Relaxed structures: amorphous SiO2/HfO2 with an oxide layer of 75% Yb and 25% Nb

Each slab has the added oxide between SiO2 below and HfO2 above. Learned potentials melted, quenched and relaxed it. DFT then relaxed only its middle, for up to 12 steps.

A slab (Hf24Nb2O110Si24Yb6), relaxed in r2SCAN:
166
Lattice="10.5 0 0 0 10.5 0 0 0 29" pbc="T T F"
O 7.251 0.693 5.221
O 4.544 0.043 5.305
O 0.292 7.362 5.252
O 9.718 9.804 5.337
O 3.735 7.748 5.447
O 1.915 9.595 5.377
O 5.562 2.706 5.695
O 0.119 4.393 5.67
Si 0.486 8.895 5.822
Si 3.477 9.357 5.827
Si 5.759 1.071 5.859
Si 8.717 0.44 5.953
O 9.642 1.796 5.952
O 4.323 5.068 5.952
Si 0.344 5.976 6.149
Si 3.5 6.407 6.409
Si 5.507 4.121 6.567
O 1.92 6.02 6.626
Si 10.071 3.192 6.664
O 6.832 5.11 6.699
O 9.479 6.137 7.078
O 8.721 3.647 7.429
O 8.28 10.356 7.425
O 5.866 0.78 7.455
O 0.529 8.757 7.456
O 3.595 9.379 7.456
Si 8.234 5.179 7.566
O 4.152 6.838 7.836
O 6.113 8.684 7.841
O 0.654 3.058 7.88
O 5.189 3.599 8.075
Si 6.819 10.139 8.108
Si 4.563 8.34 8.26
O 0.574 0.648 8.452
Si 0.458 9.596 8.828
O 8.025 5.736 9.022
Si 0.915 2.074 9.125
O 2.49 2.13 9.432
Si 4.949 3.868 9.658
O 1.715 9.215 9.749
O 9.631 9.255 9.679
O 6.804 10.014 9.777
O 4.508 8.728 9.874
O 3.614 4.721 10.063
O 4.893 2.371 10.306
O 6.14 4.677 10.383
Si 7.224 5.872 10.391
O 6.583 7.346 10.389
O 0.072 2.333 10.483
Si 3.455 1.692 10.648
O 2.772 7.205 10.577
Si 6.059 8.846 10.695
Si 2.897 8.9 10.816
O 3.361 0.126 10.927
Si 3.06 5.774 11.19
Si 9.44 9.648 11.222
O 8.853 0.614 11.412
O 8.248 5.623 11.594
O 1.676 5.041 11.796
Si 9.73 1.925 11.85
O 2.995 2.301 12.066
O 8.57 3.02 12.112
O 8.794 8.401 12.056
O 5.762 9.035 12.229
O 0.348 9.568 12.156
O 4.02 5.831 12.518
O 2.892 8.865 12.451
Si 8.435 4.497 12.745
O 0.538 7.063 13.045
O 0.225 1.589 13.084
Si 0.803 5.482 13.11
Si 10.121 8.37 13.073
Yb 2.204 0.526 13.198
O 9.911 4.756 13.376
Yb 3.424 3.814 13.478
Yb 4.46 7.906 13.608
O 7.226 4.664 13.771
O 1.817 5.008 14.318
O 9.675 8.839 14.512
O 8.269 0.721 14.608
O 2.978 2.079 14.668
O 4.389 9.753 14.713
O 1.297 10.31 14.964
O 5.808 6.899 15.114
Yb 6.329 0.053 15.215
O 4.671 3.978 15.226
Nb 9.981 0.564 15.34
Hf 6.337 4.965 15.513
O 2.913 7.419 15.478
O 0.143 6.469 15.928
Nb 1.877 5.995 16.148
O 10.148 2.166 16.302
O 7.575 3.647 16.274
O 7.231 9.001 16.275
Yb 2.867 9.544 16.269
Yb 9.21 8.022 16.381
Hf 3.595 2.589 16.48
O 5.389 1.365 16.596
O 2.32 4.2 17.033
O 9.698 10.034 16.976
O 7.901 6.454 17.144
Hf 6.064 7.583 17.064
O 2.6 1.013 17.22
Hf 8.769 2.963 17.539
O 5.404 5.604 17.455
O 4.6 8.942 17.48
O 7.977 1.103 17.894
O 1.833 6.492 18.046
O 1.672 9.287 18.246
O 9.711 4.53 18.3
O 4.457 2.918 18.439
Hf 6.04 1.605 18.494
O 9.454 8.064 18.707
O 6.963 3.256 18.894
Hf 1.788 0.732 18.999
O 1.232 2.621 19.03
Hf 8.705 6.151 18.998
O 6.635 8.191 18.956
Hf 8.662 9.951 18.978
Hf 1.544 4.518 19.077
Hf 5.294 4.606 19.181
Hf 1.546 7.802 19.521
Hf 4.904 9.057 19.474
O 10.325 0.261 19.724
O 6.704 0.145 19.765
O 3.635 0.311 19.756
O 3.379 5.122 19.756
O 6.956 5.663 19.824
O 0.198 6.055 19.881
O 3.443 7.843 19.892
O 1.689 4.247 21.415
O 5.188 4.245 21.413
O 8.685 4.247 21.416
O 1.69 9.498 21.412
O 5.187 9.494 21.414
O 8.686 9.497 21.411
O 1.689 1.524 21.608
O 5.187 1.521 21.608
O 8.687 1.523 21.607
O 1.687 6.772 21.606
O 5.187 6.769 21.608
O 8.687 6.772 21.607
Hf 3.437 0.406 21.899
Hf 6.937 0.406 21.898
Hf 10.437 0.409 21.895
Hf 3.436 5.656 21.896
Hf 6.936 5.656 21.899
Hf 10.436 5.657 21.899
Hf 1.689 2.992 22.999
Hf 5.188 2.991 22.997
Hf 8.688 2.992 22.999
Hf 1.688 8.242 22.995
Hf 5.188 8.24 22.997
Hf 8.688 8.242 22.995
O 3.438 1.842 23.426
O 6.938 1.842 23.424
O 10.437 1.844 23.423
O 3.438 4.283 23.37
O 6.935 4.283 23.371
O 10.437 4.285 23.372
O 3.436 7.092 23.422
O 6.938 7.092 23.424
O 10.437 7.095 23.423
O 3.437 9.533 23.371
O 6.938 9.533 23.37
O 10.436 9.535 23.365

A slab (Hf24Nb2O110Si24Yb6), relaxed in r2SCAN:
166
Lattice="10.5 0 0 0 10.5 0 0 0 29" pbc="T T F"
O 6.674 5.241 5.132
O 9.338 4.465 5.272
O 5.724 2.921 5.376
O 8.583 6.984 5.361
O 5.652 0.36 5.505
O 0.932 2.723 5.648
O 3.814 4.537 5.587
O 0.122 8.522 5.603
O 7.84 9.416 5.599
O 1.144 0.239 5.846
Si 5.435 4.437 5.83
Si 8.158 5.497 5.761
O 5.369 8.294 5.752
O 3.397 1.702 5.939
O 3.029 6.829 5.968
Si 9.041 8.372 6.017
Si 5.002 1.686 6.122
Si 0.051 3.935 6.226
Si 6.322 9.556 6.165
Si 1.845 1.586 6.348
O 1.177 5.092 6.448
Si 1.333 9.261 6.45
Si 2.759 5.348 6.549
O 2.973 9.179 6.493
Si 4.019 7.942 6.583
O 5.596 4.886 7.392
O 8.157 5.403 7.389
O 9.838 3.473 7.621
O 8.956 8.503 7.639
O 5.412 1.902 7.667
O 6.14 9.698 7.783
O 1.737 1.59 7.968
O 4.577 7.365 8.02
O 0.969 8.95 8.007
O 3.217 5.222 8.132
Si 8.679 4.283 8.439
Si 4.744 5.787 8.445
O 9.903 0.354 8.701
Si 9.995 9.21 8.652
O 7.448 3.324 8.897
Si 6.191 2.312 9.02
Si 0.758 1.15 9.212
Si 5.928 9.966 9.352
O 6.594 0.908 9.697
O 4.344 9.876 9.653
O 9.243 4.981 9.79
O 1.721 0.114 9.927
O 5.285 5.629 9.938
O 5.156 3.031 10.035
O 10.109 8.475 10.085
O 6.783 8.972 10.331
O 0.215 2.164 10.356
O 2.374 8.259 10.497
Si 2.975 9.798 10.517
Si 5.351 4.34 10.939
O 0.711 6.271 11.008
Si 0.87 7.892 10.98
Si 9.934 5.302 11.221
O 6.755 4.384 11.793
Si 6.76 8.856 11.939
Si 10.339 2.339 11.956
O 4.171 4.415 12.013
O 3.109 10.432 11.957
O 10.258 3.971 12.07
O 6.389 7.277 12.233
O 8.967 6.177 12.257
O 8.884 1.706 12.429
O 0.626 8.54 12.46
O 5.567 9.707 12.607
O 8.088 9.231 12.799
O 0.873 1.684 12.998
Nb 7.155 5.817 13.058
Yb 1.712 10.294 13.4
Si 4.016 4.716 13.59
O 3.257 8.559 13.744
O 2.905 5.827 13.786
Hf 8.399 0.524 13.92
Yb 9.706 7.886 13.907
O 5.521 5.225 14.156
O 3.62 3.327 14.299
Nb 4.799 9.511 14.367
O 3.532 0.659 14.547
O 9.91 9.985 14.564
O 7.943 6.326 14.711
O 6.511 0.377 14.882
O 5.787 8.134 15.076
Hf 2.663 7.221 15.157
O 0.77 7.404 15.167
Si 3.544 2.094 15.3
O 8.561 1.812 15.634
Yb 6.074 6.296 16.193
O 3.511 8.903 16.175
O 2.258 2.101 16.317
O 4.815 2.138 16.34
O 3.754 5.909 16.347
Hf 6.805 1.412 16.612
Yb 0.012 2.012 16.602
O 6.884 4.556 17.437
O 7.457 10.376 17.606
O 10.313 0.278 17.726
O 7.522 7.159 17.726
O 9.932 3.774 17.754
O 5.013 0.228 17.886
O 9.97 6.989 17.86
O 5.073 7.269 17.99
Yb 8.943 8.931 18.075
Hf 3.827 8.994 18.099
Hf 3.637 1.825 18.209
Hf 8.674 5.468 18.18
O 4.284 3.772 18.299
Hf 3.578 5.72 18.326
O 2.555 7.532 18.515
O 6.923 2.101 18.686
O 2.603 10.443 18.796
O 1.75 2.252 18.851
O 1.882 5.114 19.134
Hf 6.055 3.838 19.309
Hf 6.324 0.168 19.452
Hf 0.762 0.388 19.466
Hf 0.522 3.695 19.497
Yb 0.789 7.057 19.459
Hf 6.374 7.282 19.538
O 7.362 5.446 19.743
O 7.504 8.979 19.723
O 10.327 9.065 19.836
O 4.95 9.013 19.923
O 4.758 1.865 19.957
O 10.038 1.947 20.04
O 9.899 5.381 19.956
O 4.838 5.622 19.956
O 0.771 0.232 21.605
O 6.02 0.224 21.601
O 0.765 3.741 21.602
O 6.014 3.727 21.596
O 0.773 7.247 21.613
O 6.021 7.223 21.604
O 3.49 0.231 21.797
O 8.74 0.231 21.801
O 3.485 3.73 21.788
O 8.737 3.737 21.795
O 3.491 7.233 21.8
O 8.743 7.235 21.808
Hf 4.601 1.981 22.078
Hf 9.85 1.986 22.082
Hf 4.605 5.48 22.079
Hf 9.855 5.485 22.091
Hf 4.606 8.981 22.084
Hf 9.859 8.986 22.096
Hf 2.017 0.234 23.19
Hf 7.266 0.229 23.188
Hf 2.017 3.734 23.185
Hf 7.263 3.73 23.184
Hf 2.023 7.235 23.195
Hf 7.268 7.228 23.192
O 0.717 1.993 23.556
O 3.16 1.985 23.607
O 5.966 1.98 23.554
O 8.408 1.982 23.607
O 0.724 5.489 23.565
O 3.167 5.48 23.606
O 5.97 5.473 23.557
O 8.413 5.478 23.616
O 0.722 8.993 23.576
O 3.166 8.986 23.613
O 5.971 8.977 23.562
O 8.412 8.982 23.618

A slab (Hf24Nb2O110Si24Yb6), relaxed in r2SCAN:
166
Lattice="10.5 0 0 0 10.5 0 0 0 29" pbc="T T F"
O 9.456 5.36 5.156
O 6.75 5.894 5.178
O 4.896 7.964 5.152
O 4.37 0.25 5.452
O 1.628 4.806 5.538
O 0.571 7.324 5.452
O 4.18 5.397 5.61
O 2.514 9.02 5.553
Si 5.356 6.507 5.771
O 6.089 2.103 5.919
O 3.513 2.834 5.897
Si 0.357 5.767 5.891
Si 4.083 9.208 5.876
O 0.042 10.028 5.906
Si 8.049 5.33 5.983
Si 1.043 8.726 6.113
Si 3.06 4.377 6.211
Si 4.574 1.642 6.27
O 7.927 3.803 6.491
O 8.487 1.21 6.688
Si 7.349 2.369 6.9
Si 9.803 0.37 7.11
O 8.207 6.273 7.303
O 5.62 6.753 7.354
O 0.142 5.611 7.512
O 4.476 9.098 7.457
O 1.114 8.47 7.705
O 0.369 1.413 7.815
O 2.906 4.525 7.834
O 4.504 1.344 7.875
O 9.441 9.755 8.239
Si 4.758 7.742 8.291
O 6.78 2.412 8.436
Si 9.351 6.058 8.417
O 3.315 7.041 8.457
Si 0.017 8.71 8.863
Si 5.512 1.631 9.091
Si 3.07 5.538 9.095
O 9.753 7.376 9.298
O 9.147 4.874 9.439
Si 0.481 0.962 9.496
O 5.498 8.096 9.652
O 0.728 9.835 9.848
O 5.861 0.28 9.885
O 4.436 5.148 9.911
O 1.734 1.726 10.211
O 4.935 2.602 10.242
O 1.875 5.47 10.192
O 9.602 1.425 10.305
O 6.888 4.433 10.36
Si 6.11 9.315 10.521
Si 5.355 4.099 10.702
Si 8.383 4.744 10.831
O 7.654 9.093 10.836
O 9.205 3.637 11.679
Si 9.474 2.026 11.832
Si 1.908 2.062 11.814
Si 2.026 5.22 11.839
O 8.472 5.999 11.842
O 2.363 3.605 11.98
O 5.353 9.243 11.991
O 5.353 4.031 12.309
O 3.189 6.191 12.366
O 2.947 1.019 12.543
O 0.441 1.782 12.477
Yb 7.59 7.877 12.532
O 0.702 5.57 12.7
O 8.276 1.57 12.84
Yb 6.238 0.668 13.081
O 6.003 6.509 13.195
Yb 4.137 7.748 13.214
Si 6.022 4.896 13.523
Hf 9.488 5.307 13.628
O 2.46 9.061 13.823
Si 2.922 0.127 13.943
O 7.531 4.37 13.886
O 9.175 7.794 13.88
O 7.259 9.604 13.882
O 4.518 0.03 14.402
O 9.931 3.551 14.385
O 5.063 4.518 14.745
O 2.016 0.909 15.01
O 6.653 1.546 15.028
Hf 8.46 2.503 15.024
Hf 8.786 9.294 15.149
O 3.784 7.174 15.319
O 9.525 0.811 15.508
O 9.33 5.892 15.561
Yb 1.755 7.791 15.716
O 0.119 9.053 15.943
Yb 5.673 0.098 16.221
Hf 4.62 5.604 16.25
O 6.649 6.328 16.253
Hf 0.893 0.329 16.508
Si 8.085 5.579 16.511
O 7.355 9.099 16.536
O 7.942 3.917 16.706
O 3.063 4.258 16.727
O 2.5 9.402 16.898
O 5.372 4.342 17.646
O 5.055 1.642 17.652
O 8.118 1.442 17.829
O 2.025 1.739 17.834
O 1.953 6.947 17.807
O 8.405 6.448 17.916
O 4.922 6.814 18.132
Hf 6.799 7.917 18.137
Nb 3.539 3.144 18.154
O 5.252 9.37 18.194
Hf 6.746 2.943 18.331
Hf 3.394 8.319 18.433
O 0.021 10.488 18.416
O 10.492 4.681 19.244
O 7.927 9.359 19.204
Nb 8.699 0.547 19.4
O 3.145 4.67 19.374
Hf 1.504 5.963 19.549
Yb 4.872 0.577 19.628
Hf 1.514 0.787 19.626
O 5.09 3.211 19.562
O 7.233 4.452 19.555
O 2.969 9.865 19.594
Hf 5.235 5.338 19.66
Hf 8.892 5.665 19.713
O 6.956 1.552 20.008
O 6.741 6.952 20.015
O 3.159 1.892 20.096
O 3.21 7.16 20.138
O 10.228 1.679 20.188
O 10.332 7.075 20.154
O 1.546 0.587 21.755
O 5.056 0.587 21.756
O 8.547 0.586 21.759
O 1.546 5.838 21.755
O 5.053 5.838 21.757
O 8.547 5.835 21.759
O 1.545 3.111 21.948
O 5.048 3.112 21.949
O 1.548 8.362 21.947
O 8.545 3.11 21.955
O 5.05 8.362 21.951
O 8.548 8.361 21.953
Hf 3.298 1.998 22.239
Hf 6.797 1.995 22.244
Hf 10.295 1.996 22.241
Hf 3.298 7.248 22.239
Hf 6.799 7.245 22.243
Hf 10.297 7.247 22.241
Hf 1.547 4.582 23.337
Hf 5.048 4.582 23.339
Hf 8.546 4.581 23.342
Hf 1.549 9.832 23.337
Hf 5.051 9.832 23.339
Hf 8.55 9.831 23.342
O 3.299 0.624 23.707
O 6.798 0.622 23.718
O 10.298 0.624 23.714
O 3.296 5.874 23.709
O 6.797 5.872 23.716
O 10.296 5.874 23.713
O 3.296 3.434 23.763
O 6.794 3.431 23.769
O 10.298 3.433 23.766
O 3.299 8.684 23.764
O 6.799 8.681 23.768
O 10.301 8.683 23.765

A slab (Hf24Nb2O110Si24Yb6), relaxed in r2SCAN:
166
Lattice="10.5 0 0 0 10.5 0 0 0 29" pbc="T T F"
O 3.771 7.743 5.094
O 9.585 5.311 5.198
O 9.465 2.635 5.321
O 9.933 0.17 5.372
O 1.26 6.575 5.371
O 5.697 9.625 5.375
O 1.648 9.165 5.472
O 7.476 1.032 5.735
Si 2.315 7.725 5.79
O 9.752 8.157 5.751
Si 10.224 6.617 5.936
O 6.062 6.858 5.865
Si 5.131 8.196 5.881
Si 9.016 1.282 6.088
O 4.958 1.707 6.071
Si 9.757 3.975 6.126
Si 0.182 9.459 6.088
Si 6.038 0.501 6.198
O 5.662 4.224 6.44
O 0.708 3.971 6.843
Si 4.71 3.021 7.009
O 3.136 3.356 7.037
Si 5.891 5.716 7.039
O 8.655 4.036 7.314
O 2.402 7.455 7.4
O 9.818 6.382 7.507
O 4.741 8.423 7.452
O 9.345 1.273 7.709
O 0.458 9.829 7.664
O 6.136 0.165 7.757
Si 1.774 3.389 7.908
O 4.539 5.926 7.931
O 7.151 5.95 8.028
Si 8.667 5.42 8.148
Si 3.788 7.325 8.207
O 1.317 1.88 8.339
Si 0.189 0.711 8.498
O 5.104 2.772 8.554
Si 6.418 0.112 9.333
O 1.86 4.21 9.281
O 9.103 4.885 9.612
O 6.639 9.031 9.694
O 3.594 7.695 9.77
O 7.751 0.889 9.89
O 10.329 0.472 10.046
Si 4.935 2.423 10.122
O 5.217 0.819 10.169
O 8.335 7.063 10.441
O 3.494 2.778 10.744
Si 2.135 3.674 10.81
Si 8.965 0.52 10.908
Si 7.522 8.362 10.858
O 6.014 3.26 10.988
Si 8.863 5.631 11.004
Si 2.918 8.337 11.113
O 2.794 9.918 11.267
O 1.492 7.57 11.364
O 8.588 9.486 11.413
O 0.997 2.862 11.565
O 2.342 5.087 11.6
O 10.204 5.75 11.867
O 7.807 4.902 11.962
Si 1.249 6.161 12.098
O 6.719 8.132 12.21
Si 6.373 4.172 12.264
O 8.984 1.22 12.355
O 3.753 8.029 12.527
O 5.329 5.284 12.7
Yb 3.493 10.125 13.209
Yb 0.21 2.241 13.346
Yb 7.468 9.968 13.399
O 5.498 10.446 13.363
Yb 5.381 7.172 13.463
O 6.64 3.235 13.574
O 1.373 6.199 13.729
O 1.106 0.412 13.983
O 9.472 9.158 14.596
O 9.335 3.174 14.702
O 1.602 3.532 14.69
O 7.011 8.255 14.678
Si 0.399 9.856 15.02
O 1.536 8.674 15.133
Nb 7.623 3.635 15.158
Nb 1.511 5.223 15.331
O 4.635 8.399 15.32
O 7.535 5.474 15.653
Yb 8.736 7.355 15.753
O 3.093 6.098 15.986
Si 6.116 8.704 16
O 10.398 5.931 16.146
O 6.963 2.43 16.379
Hf 2.939 8.29 16.449
O 6.489 10.212 16.387
O 0.092 0.034 16.485
O 6.752 7.613 17.024
O 3.094 10.141 16.955
O 1.585 4.613 17.814
Hf 6.895 1.039 17.926
O 9.073 7.394 17.939
O 4.37 7.756 17.923
O 1.658 7.385 17.975
O 5.048 2.144 18.089
O 8.811 2.099 18.059
O 8.712 4.847 18.123
O 5.367 4.962 18.057
Yb 3.414 5.792 18.221
Hf 10.296 0.774 18.287
O 1.688 1.691 18.276
Hf 0.001 5.828 18.311
Hf 7.045 5.95 18.273
Hf 3.612 0.774 18.48
O 8.335 10.175 18.64
O 5.51 10.267 18.892
O 0.161 9.636 19.448
Hf 1.691 3.243 19.6
Hf 8.691 3.368 19.643
Hf 5.259 3.456 19.63
Hf 4.966 8.539 19.615
Hf 8.862 8.543 19.558
Hf 1.712 8.385 19.724
O 3.201 9.696 19.736
O 3.409 4.343 19.755
O 0.006 4.436 19.817
O 6.918 7.464 19.817
O 6.988 4.598 19.914
O 6.946 2.022 19.957
O 10.377 1.926 20.112
O 3.381 7.125 20.15
O 10.466 7.133 20.079
O 3.429 1.922 20.169
O 1.667 3.096 21.733
O 5.173 3.095 21.727
O 8.672 3.096 21.73
O 1.672 8.346 21.744
O 5.174 8.347 21.744
O 8.676 8.35 21.745
O 1.672 0.569 21.931
O 5.172 0.567 21.93
O 8.672 0.568 21.938
O 1.674 5.821 21.931
O 5.173 5.821 21.927
O 8.673 5.823 21.932
Hf 3.422 1.685 22.214
Hf 6.922 1.683 22.215
Hf 10.421 1.686 22.219
Hf 3.424 6.938 22.224
Hf 6.923 6.938 22.224
Hf 10.424 6.939 22.226
Hf 1.672 4.349 23.318
Hf 5.172 4.348 23.312
Hf 8.671 4.347 23.316
Hf 1.672 9.603 23.326
Hf 5.172 9.602 23.327
Hf 8.672 9.6 23.33
O 3.422 0.252 23.748
O 3.423 3.056 23.683
O 6.921 3.054 23.684
O 10.419 3.056 23.691
O 3.424 5.496 23.745
O 6.92 5.495 23.745
O 10.422 5.496 23.745
O 3.422 8.308 23.698
O 6.924 8.306 23.699
O 10.425 8.308 23.701
O 6.919 0.249 23.751
O 10.423 0.251 23.752

A slab (Hf24Nb2O110Si24Yb6), relaxed in r2SCAN:
166
Lattice="10.5 0 0 0 10.5 0 0 0 29" pbc="T T F"
O 0.125 0.099 5.105
O 0.422 7.996 5.162
O 2.744 9.601 5.312
O 8.546 9.056 5.409
O 8.246 1.367 5.529
Si 1.164 9.407 5.571
O 7.656 3.997 5.714
O 8.871 6.288 5.672
Si 9.131 0.048 5.812
Si 9.46 7.758 5.892
O 6.388 6.367 6.249
O 4.395 0.877 6.262
O 4.925 8.612 6.327
Si 7.702 5.45 6.448
Si 7.792 2.586 6.519
Si 3.871 9.848 6.497
O 3.899 6.18 6.969
Si 5.206 7.167 7.01
O 3.931 3.467 7.073
O 6.352 2.299 7.173
O 1.158 9.436 7.182
Si 4.771 2.083 7.305
O 9.299 10.493 7.441
O 9.624 7.905 7.528
O 8.867 2.793 7.73
Si 3.706 4.853 7.905
Si 10.282 9.322 7.989
O 7.91 5.144 8.054
O 3.472 9.816 8.084
O 2.251 5.004 8.604
O 5.641 7.363 8.575
O 4.45 1.598 8.818
Si 8.786 3.986 8.841
O 10.219 4.649 9.153
O 4.798 5.014 9.156
Si 3.784 0.226 9.373
Si 1.092 5.297 9.633
O 10.392 9.24 9.595
Si 5.317 6.413 9.837
O 2.322 0.572 10.013
O 1.037 6.875 9.953
O 8.099 3.465 10.204
O 4.758 10.017 10.403
Si 0.476 8.201 10.695
O 6.682 6.454 10.763
O 4.157 6.961 10.873
O 1.565 4.484 10.979
Si 1.883 0.149 11.511
O 1.603 9.018 11.531
O 7.065 1.383 11.682
Si 7.774 2.832 11.701
O 9.828 7.664 11.72
O 0.458 0.831 11.9
Yb 5.843 10.287 12.081
Si 6.799 6.904 12.306
O 9.259 2.715 12.444
O 2.991 0.667 12.532
Si 4.024 7.114 12.493
O 6.945 3.85 12.62
O 6.989 8.489 12.708
Nb 1.869 4.641 12.792
Si 10.474 1.873 13.028
O 2.616 6.546 13.041
O 4.18 8.654 13.019
O 3.582 4.05 13.064
O 8.092 6.296 13.136
O 5.421 6.408 13.072
Si 9.674 6.833 13.102
O 0.224 5.647 13.264
O 1.228 2.862 13.47
Yb 3.698 2.089 13.878
O 4.981 0.314 14.1
O 10.05 1.011 14.373
O 9.8 7.798 14.404
Si 4.256 9.408 14.517
Yb 7.109 4.339 14.624
Yb 7.662 8.149 14.903
O 9.082 4.455 15.199
O 5.44 3.1 15.284
Yb 1.421 7.446 15.297
O 5.492 8.646 15.323
O 2.847 9.225 15.285
O 6.824 6.29 15.71
O 3.227 6.431 15.771
O 3.272 1.902 15.935
Nb 9.528 0.955 16.201
O 0.799 5.52 16.207
O 8.365 9.775 16.177
O 8.192 2.217 16.294
Si 10.177 4.361 16.339
Hf 4.989 6.944 16.397
O 0.339 2.812 16.458
Si 4.742 2.426 16.571
O 0.625 0.47 17.445
O 5.748 1.446 17.45
O 1.19 7.91 17.499
Hf 2.032 2.343 17.699
O 4.027 3.356 17.707
O 9.385 4.503 17.843
O 3.826 8.093 17.839
O 4.684 5.742 17.911
Yb 2.416 6.018 17.903
O 6.44 7.686 17.927
O 6.723 4.246 17.993
O 8.909 7.65 17.985
O 3.211 0.725 18.19
O 8.652 0.706 18.225
Hf 7.706 9.336 18.238
Hf 2.364 9.437 18.223
Hf 7.522 2.493 18.349
O 1.657 4.154 18.347
Hf 7.636 5.994 18.398
O 6.096 9.779 19.305
Hf 4.949 4.285 19.429
Hf 10.209 0.659 19.545
Hf 4.78 0.883 19.491
O 0.859 2.233 19.456
Hf 4.951 7.613 19.498
Hf 10.302 7.699 19.465
Hf 0.027 4.246 19.565
O 0.917 6.112 19.584
O 0.893 9.474 19.634
O 6.13 2.452 19.752
O 8.894 2.627 19.89
O 6.276 6.008 19.873
O 3.589 9.41 19.95
O 8.844 9.382 19.933
O 3.634 2.579 20.023
O 3.618 6.033 19.982
O 8.937 5.95 19.958
O 4.771 0.749 21.587
O 10.023 0.75 21.598
O 4.771 4.256 21.592
O 10.022 4.253 21.599
O 4.77 7.749 21.589
O 10.023 7.747 21.598
O 2.244 0.749 21.785
O 7.495 0.75 21.788
O 2.241 4.253 21.779
O 7.496 4.251 21.789
O 2.241 7.747 21.785
O 7.495 7.751 21.791
Hf 3.36 2.502 22.066
Hf 8.613 2.5 22.079
Hf 3.361 6 22.071
Hf 8.613 6.002 22.082
Hf 3.359 9.498 22.068
Hf 8.611 9.501 22.081
Hf 0.778 0.749 23.179
Hf 6.021 0.749 23.173
Hf 0.779 4.249 23.18
Hf 6.025 4.251 23.176
Hf 0.776 7.748 23.183
Hf 6.02 7.75 23.177
O 4.728 2.501 23.541
O 4.727 6.009 23.55
O 4.728 9.502 23.541
O 1.926 2.502 23.596
O 7.169 2.5 23.6
O 9.983 2.5 23.553
O 1.925 5.995 23.603
O 7.169 5.999 23.604
O 9.98 6.006 23.559
O 1.926 9.497 23.602
O 7.17 9.501 23.604
O 9.984 9.502 23.552
